Relaxed structures: P21/m MoTe2(001) on Pna21 ZnGeN2(100)

3 cells of MoTe2(001) on 2 of ZnGeN2(100), with [100] along [010]; the film is strained by +1.4% and −1.2% in the plane and +0.3% along its normal. The learned potential PET-MAD placed the film on the substrate, for up to three pairs of terminations. DFT then relaxed up to 6 Å on each side of the interface, with the rest of the substrate held and the rest of the film rigid, and the same atoms of each slab alone.

The interface (28 Ge, 12 Mo, 56 N, 24 Te and 28 Zn atoms), relaxed in r2SCAN+rVV10:
148
Lattice="0 6.4198 0 -10.3639 0 0 0 0 44.8" pbc="T T F"
N -9.808 5.563 7.07
N -4.626 5.563 7.07
N -9.627 2.501 7.326
N -4.445 2.501 7.326
Zn -7.953 5.635 7.36
Zn -2.772 5.635 7.36
Ge -7.895 2.46 7.563
Ge -2.713 2.46 7.563
N -7.012 3.975 7.913
N -1.83 3.975 7.913
Ge -10.319 4.108 7.949
Ge -5.137 4.108 7.949
Zn -10.361 0.76 7.964
Zn -5.179 0.76 7.964
N -7.189 0.903 8.161
N -2.007 0.903 8.161
N -9.819 4.095 9.804
N -4.637 4.095 9.804
Zn -7.794 4.026 9.946
Zn -2.612 4.026 9.946
N -9.63 0.711 9.996
N -4.448 0.711 9.996
Ge -7.783 0.788 9.979
Ge -2.601 0.788 9.979
N -7.029 5.7 10.707
N -1.847 5.7 10.707
Zn -10.355 2.415 10.785
Zn -5.173 2.415 10.785
Ge -10.341 5.604 10.751
Ge -5.159 5.604 10.751
N -7.209 2.316 10.869
N -2.027 2.316 10.869
N -9.803 5.519 12.535
N -4.621 5.519 12.535
Ge -7.773 2.406 12.647
Ge -2.591 2.406 12.647
Zn -7.769 5.623 12.612
Zn -2.587 5.623 12.612
N -9.633 2.501 12.705
N -4.451 2.501 12.705
N -7.042 3.919 13.425
N -1.86 3.919 13.425
Zn -10.36 0.797 13.518
Zn -5.178 0.797 13.518
Ge -5.182 4.014 13.483
Ge 0 4.014 13.483
N -7.212 0.901 13.595
N -2.03 0.901 13.595
Zn -7.769 4.007 15.332
Zn -2.587 4.007 15.332
N -9.803 4.111 15.254
N -4.621 4.111 15.254
N -9.633 0.709 15.424
N -4.451 0.709 15.424
Ge -7.773 0.804 15.366
Ge -2.591 0.804 15.366
N -7.042 5.711 16.145
N -1.86 5.711 16.145
Zn -10.36 2.413 16.237
Zn -5.178 2.413 16.237
Ge -5.182 5.616 16.203
Ge 0 5.616 16.203
N -7.212 2.309 16.315
N -2.03 2.309 16.315
N -9.803 5.519 17.974
N -4.621 5.519 17.974
Ge -7.773 2.406 18.086
Ge -2.591 2.406 18.086
N -9.633 2.501 18.144
N -4.451 2.501 18.144
Zn -7.769 5.623 18.051
Zn -2.587 5.623 18.051
N -7.042 3.919 18.864
N -1.86 3.919 18.864
Ge -5.182 4.014 18.922
Ge 0 4.014 18.922
Zn -10.36 0.797 18.957
Zn -5.178 0.797 18.957
N -7.212 0.901 19.035
N -2.03 0.901 19.035
N -9.794 4.1 20.695
N -4.618 4.104 20.693
Ge -7.764 0.805 20.804
Ge -2.578 0.814 20.814
Zn -7.762 4.005 20.774
Zn -2.583 4.018 20.771
N -9.627 0.699 20.872
N -4.445 0.702 20.885
Zn -0.019 2.405 21.643
Ge -5.184 5.601 21.633
Ge -0.009 5.6 21.623
N -7.033 5.708 21.562
N -1.854 5.71 21.567
N -7.213 2.309 21.737
N -2.042 2.336 21.724
Zn -5.184 2.414 21.656
N -9.755 5.512 23.42
N -4.608 5.485 23.436
Ge -7.737 2.395 23.544
Zn -7.751 5.647 23.495
Ge -2.555 2.4 23.553
N -9.595 2.455 23.589
N -4.43 2.533 23.603
Zn -2.579 5.637 23.556
Zn -0.157 0.793 24.134
Zn -5.165 0.81 24.206
N -1.779 3.947 24.162
N -7.079 3.95 24.204
Ge -5.291 3.986 24.301
Ge -0.005 3.974 24.264
N -7.103 0.888 24.384
N -2.068 0.897 24.387
Te -7.573 0.426 26.659
Te -4.046 0.53 26.742
Te -0.63 0.464 26.849
Te -9.355 3.808 27.25
Te -5.691 3.798 27.255
Te -2.395 3.793 27.366
Mo -5.858 6.269 28.619
Mo -7.538 2.164 28.728
Mo -9.212 6.246 28.733
Mo -2.407 6.257 28.728
Mo -4.088 2.173 28.871
Mo -0.687 2.204 28.872
Te -7.519 4.622 30.156
Te -4.14 4.681 30.25
Te -0.632 4.7 30.262
Te -5.867 1.505 30.752
Te -2.38 1.521 30.849
Te -9.241 1.573 30.765
Te -9.286 5.257 33.813
Te -5.832 5.257 33.813
Te -2.377 5.257 33.813
Te -7.558 2.019 34.42
Te -4.103 2.019 34.42
Te -0.649 2.019 34.42
Mo -7.559 5.942 35.764
Mo -4.104 5.942 35.764
Mo -0.65 5.942 35.764
Mo -9.283 3.626 35.959
Mo -5.828 3.626 35.959
Mo -2.374 3.626 35.959
Te -9.284 1.123 37.331
Te -5.83 1.123 37.331
Te -2.375 1.123 37.331
Te -7.555 4.314 37.91
Te -4.1 4.314 37.91
Te -0.646 4.314 37.91

The strained slab of P21/m MoTe2(001) alone (12 Mo and 24 Te atoms), relaxed in r2SCAN+rVV10:
36
Lattice="0 6.4198 0 -10.3639 0 0 0 0 25.6" pbc="T T F"
Te -7.54 1.707 7.229
Te -4.085 1.706 7.229
Te -0.63 1.707 7.228
Te -9.267 4.958 7.808
Te -5.812 4.958 7.806
Te -2.357 4.958 7.808
Mo -9.268 1.039 9.172
Mo -5.813 1.039 9.172
Mo -2.357 1.039 9.172
Mo -7.538 3.367 9.371
Mo -4.088 3.367 9.371
Mo -0.63 3.368 9.371
Te -7.54 5.87 10.722
Te -4.086 5.87 10.721
Te -0.631 5.87 10.722
Te -9.267 2.685 11.317
Te -5.812 2.683 11.318
Te -2.359 2.685 11.316
Te -9.268 5.31 14.214
Te -5.813 5.31 14.214
Te -2.358 5.31 14.214
Te -7.539 2.073 14.821
Te -4.085 2.073 14.821
Te -0.63 2.073 14.821
Mo -7.54 5.995 16.165
Mo -4.086 5.995 16.165
Mo -0.631 5.995 16.165
Mo -9.264 3.679 16.36
Mo -5.81 3.679 16.36
Mo -2.355 3.679 16.36
Te -9.266 1.176 17.732
Te -5.811 1.176 17.732
Te -2.357 1.176 17.732
Te -7.536 4.367 18.311
Te -4.082 4.367 18.311
Te -0.627 4.367 18.311

The interface (28 Ge, 12 Mo, 56 N, 24 Te and 28 Zn atoms), relaxed in r2SCAN+rVV10:
148
Lattice="0 6.4198 0 -10.3639 0 0 0 0 44.8" pbc="T T F"
N -9.808 5.563 7.07
N -4.626 5.563 7.07
N -9.627 2.501 7.325
N -4.445 2.501 7.325
Zn -7.953 5.635 7.359
Zn -2.772 5.635 7.359
Ge -7.895 2.46 7.563
Ge -2.713 2.46 7.563
N -7.012 3.975 7.913
N -1.83 3.975 7.913
Ge -10.319 4.108 7.948
Ge -5.137 4.108 7.948
Zn -10.361 0.76 7.964
Zn -5.179 0.76 7.964
N -7.189 0.903 8.161
N -2.007 0.903 8.161
N -9.819 4.095 9.804
N -4.637 4.095 9.804
Zn -7.794 4.026 9.946
Zn -2.612 4.026 9.946
N -9.63 0.711 9.996
N -4.448 0.711 9.996
Ge -7.783 0.788 9.979
Ge -2.601 0.788 9.979
N -7.029 5.7 10.707
N -1.847 5.7 10.707
Zn -10.355 2.415 10.785
Zn -5.173 2.415 10.785
Ge -10.341 5.604 10.751
Ge -5.159 5.604 10.751
N -7.209 2.316 10.869
N -2.027 2.316 10.869
N -9.803 5.519 12.534
N -4.621 5.519 12.534
Ge -7.773 2.406 12.646
Ge -2.591 2.406 12.646
Zn -7.769 5.623 12.612
Zn -2.587 5.623 12.612
N -9.633 2.501 12.705
N -4.451 2.501 12.705
N -7.042 3.919 13.425
N -1.86 3.919 13.425
Zn -10.36 0.797 13.518
Zn -5.178 0.797 13.518
Ge -5.182 4.014 13.483
Ge 0 4.014 13.483
N -7.212 0.901 13.595
N -2.03 0.901 13.595
Zn -7.769 4.007 15.332
Zn -2.587 4.007 15.332
N -9.803 4.111 15.254
N -4.621 4.111 15.254
N -9.633 0.709 15.424
N -4.451 0.709 15.424
Ge -7.773 0.804 15.366
Ge -2.591 0.804 15.366
N -7.042 5.711 16.144
N -1.86 5.711 16.144
Zn -10.36 2.413 16.237
Zn -5.178 2.413 16.237
Ge -5.182 5.616 16.203
Ge 0 5.616 16.203
N -7.212 2.309 16.315
N -2.03 2.309 16.315
N -9.803 5.519 17.974
N -4.621 5.519 17.974
Ge -7.773 2.406 18.086
Ge -2.591 2.406 18.086
N -9.633 2.501 18.144
N -4.451 2.501 18.144
Zn -7.769 5.623 18.051
Zn -2.587 5.623 18.051
N -7.042 3.919 18.864
N -1.86 3.919 18.864
Ge -5.182 4.014 18.922
Ge 0 4.014 18.922
Zn -10.36 0.797 18.957
Zn -5.178 0.797 18.957
N -7.212 0.901 19.034
N -2.03 0.901 19.034
N -9.801 4.105 20.693
N -4.612 4.1 20.695
Ge -7.76 0.814 20.814
Ge -2.582 0.805 20.804
Zn -7.766 4.018 20.771
Zn -2.58 4.005 20.774
N -9.627 0.703 20.884
N -4.445 0.699 20.872
Zn -5.201 2.405 21.643
Ge -5.192 5.6 21.623
Ge -0.002 5.601 21.633
N -7.036 5.71 21.567
N -1.852 5.708 21.562
N -7.225 2.337 21.723
N -2.032 2.309 21.737
Zn -0.003 2.414 21.656
N -9.791 5.486 23.436
N -4.574 5.513 23.42
Ge -2.556 2.396 23.543
Zn -2.57 5.648 23.494
Ge -7.737 2.402 23.552
N -9.613 2.535 23.603
N -4.414 2.457 23.589
Zn -7.762 5.637 23.555
Zn -5.34 0.794 24.133
Zn -10.347 0.812 24.205
N -6.961 3.948 24.161
N -1.898 3.95 24.205
Ge -5.187 3.975 24.266
Ge -0.11 3.987 24.302
N -7.251 0.898 24.385
N -1.921 0.889 24.385
Te -2.393 0.436 26.654
Te -9.231 0.54 26.74
Te -5.816 0.474 26.847
Te -4.177 3.816 27.247
Te -0.511 3.807 27.252
Te -7.581 3.803 27.364
Mo -0.679 6.278 28.616
Mo -2.358 2.174 28.723
Mo -7.594 6.267 28.726
Mo -4.032 6.255 28.729
Mo -9.274 2.183 28.869
Mo -5.874 2.214 28.868
Te -2.34 4.631 30.152
Te -9.326 4.69 30.248
Te -5.816 4.71 30.258
Te -0.689 1.514 30.748
Te -7.566 1.531 30.847
Te -4.062 1.583 30.76
Te -7.558 5.268 33.807
Te -4.104 5.268 33.807
Te -0.649 5.268 33.807
Te -9.293 2.034 34.416
Te -5.838 2.034 34.416
Te -2.384 2.034 34.416
Mo -9.288 5.95 35.758
Mo -5.833 5.95 35.758
Mo -2.379 5.95 35.758
Mo -7.558 3.633 35.956
Mo -4.103 3.633 35.956
Mo -0.649 3.633 35.956
Te -7.56 1.135 37.324
Te -4.105 1.135 37.324
Te -0.65 1.135 37.324
Te -9.287 4.326 37.906
Te -5.832 4.326 37.906
Te -2.377 4.326 37.906

The strained slab of P21/m MoTe2(001) alone (12 Mo and 24 Te atoms), relaxed in r2SCAN+rVV10:
36
Lattice="0 6.4198 0 -10.3639 0 0 0 0 25.6" pbc="T T F"
Te -9.278 0.58 7.179
Te -5.824 0.58 7.179
Te -2.369 0.58 7.179
Te -7.551 3.842 7.756
Te -4.096 3.842 7.756
Te -0.642 3.842 7.757
Mo -7.551 6.336 9.13
Mo -4.096 6.336 9.13
Mo -0.641 6.336 9.13
Mo -9.278 2.241 9.313
Mo -5.824 2.241 9.313
Mo -2.37 2.241 9.313
Te -9.278 4.736 10.674
Te -5.824 4.736 10.674
Te -2.369 4.736 10.674
Te -7.551 1.582 11.268
Te -4.097 1.582 11.268
Te -0.642 1.583 11.268
Te -7.546 5.333 14.209
Te -4.091 5.333 14.209
Te -0.637 5.333 14.209
Te -9.281 2.099 14.818
Te -5.826 2.099 14.818
Te -2.372 2.099 14.818
Mo -9.276 6.015 16.161
Mo -5.821 6.015 16.161
Mo -2.367 6.015 16.161
Mo -7.546 3.698 16.358
Mo -4.091 3.698 16.358
Mo -0.636 3.698 16.358
Te -7.547 1.2 17.727
Te -4.093 1.2 17.727
Te -0.638 1.2 17.727
Te -9.274 4.391 18.308
Te -5.82 4.391 18.308
Te -2.365 4.391 18.308
